Relaxed structures: I41/amd YSi2(001) on I4/mmm Pt2Si(100)

3 cells of YSi2(001) on 2 of Pt2Si(100), with [010] along [010]; the film is strained by +0.4% and −0.4% in the plane and +0.1% along its normal. The learned potential PET-MAD placed the film on the substrate, for up to three pairs of terminations. DFT then relaxed up to 6 Å on each side of the interface, with the rest of the substrate held and the rest of the film rigid, and the same atoms of each slab alone.

The interface (24 Pt, 36 Si and 12 Y atoms), relaxed in r2SCAN+rVV10:
72
Lattice="3.9379 0 0 0 11.9088 0 0 0 38.4" pbc="T T F"
Si 1.968 2.977 7.017
Si 1.968 8.932 7.017
Pt 3.936 1.571 7.09
Pt 3.936 4.379 7.095
Pt 3.936 7.525 7.09
Pt 3.936 10.334 7.095
Si 0 0.001 8.911
Si 0 5.956 8.911
Pt 1.968 1.473 9.032
Pt 1.968 4.484 9.034
Pt 1.968 7.427 9.032
Pt 1.968 10.438 9.034
Pt 0 1.482 10.972
Si 1.97 2.978 10.964
Pt 3.937 4.475 10.972
Pt 0 7.436 10.972
Si 1.97 8.933 10.964
Pt 3.937 10.429 10.972
Pt 1.969 1.459 12.88
Pt 1.969 4.534 12.933
Pt 1.968 10.394 12.933
Si 0 11.86 12.909
Si 3.938 5.999 13.003
Pt 1.969 7.473 12.998
Pt 0 1.42 14.81
Si 1.969 3.005 14.767
Pt 3.937 10.41 14.898
Pt 0 4.444 14.959
Pt 3.937 7.478 15.019
Si 1.968 8.971 14.962
Si 1.968 0.948 16.383
Si 3.937 5.913 16.889
Pt 1.968 10.584 16.863
Pt 1.969 4.042 17.05
Pt 1.968 7.636 17.103
Pt 3.937 1.882 17.477
Si 3.937 11.404 17.993
Si 3.937 8.025 18.377
Si 0 4.02 18.504
Y 1.968 1.905 19.705
Y 1.968 5.879 19.747
Y 1.968 9.749 19.729
Si 3.937 11.751 20.505
Si 3.937 7.817 20.784
Si 3.937 3.824 20.865
Si 3.937 1.732 21.954
Si 3.937 5.838 22.018
Si 3.937 9.858 21.958
Y 1.968 3.823 23.217
Y 1.968 7.826 23.181
Y 1.968 11.785 23.164
Si 3.937 1.86 24.375
Si 3.937 5.829 24.375
Si 3.937 9.799 24.375
Si 1.969 1.86 25.642
Si 1.969 5.829 25.642
Si 1.969 9.799 25.642
Y 3.937 3.843 26.752
Y 3.937 7.813 26.752
Y 3.937 11.783 26.752
Si 1.972 1.856 27.95
Si 1.972 5.826 27.95
Si 1.972 9.796 27.95
Si 1.972 3.84 29.191
Si 1.972 7.81 29.191
Si 1.972 11.779 29.191
Y 0.004 1.857 30.388
Y 0.004 5.826 30.388
Y 0.004 9.796 30.388
Si 1.971 3.838 31.479
Si 1.971 7.808 31.479
Si 1.971 11.778 31.479

The strained slab of I41/amd YSi2(001) alone (24 Si and 12 Y atoms), relaxed in r2SCAN+rVV10:
36
Lattice="3.9379 0 0 0 11.9088 0 0 0 26.88" pbc="T T F"
Si 3.937 3.811 6.985
Si 3.937 7.781 6.984
Si 3.937 11.75 6.984
Y 1.968 1.827 8.088
Y 1.968 5.796 8.089
Y 1.968 9.766 8.089
Si 3.937 3.811 9.258
Si 3.937 7.781 9.257
Si 3.937 11.751 9.258
Si 3.937 1.827 10.486
Si 3.937 5.796 10.486
Si 3.937 9.766 10.486
Y 1.967 3.813 11.678
Y 1.967 7.782 11.678
Y 1.967 11.752 11.678
Si 3.936 1.829 12.802
Si 3.936 5.798 12.802
Si 3.936 9.768 12.802
Si 1.967 1.829 14.069
Si 1.967 5.798 14.069
Si 1.967 9.768 14.069
Y 3.936 3.812 15.179
Y 3.936 7.782 15.179
Y 3.936 11.752 15.179
Si 1.97 1.825 16.378
Si 1.97 5.795 16.378
Si 1.97 9.764 16.378
Si 1.97 3.809 17.619
Si 1.97 7.779 17.619
Si 1.97 11.748 17.619
Y 0.002 1.825 18.815
Y 0.002 5.795 18.815
Y 0.002 9.765 18.815
Si 1.97 3.808 19.907
Si 1.97 7.777 19.907
Si 1.97 11.747 19.907
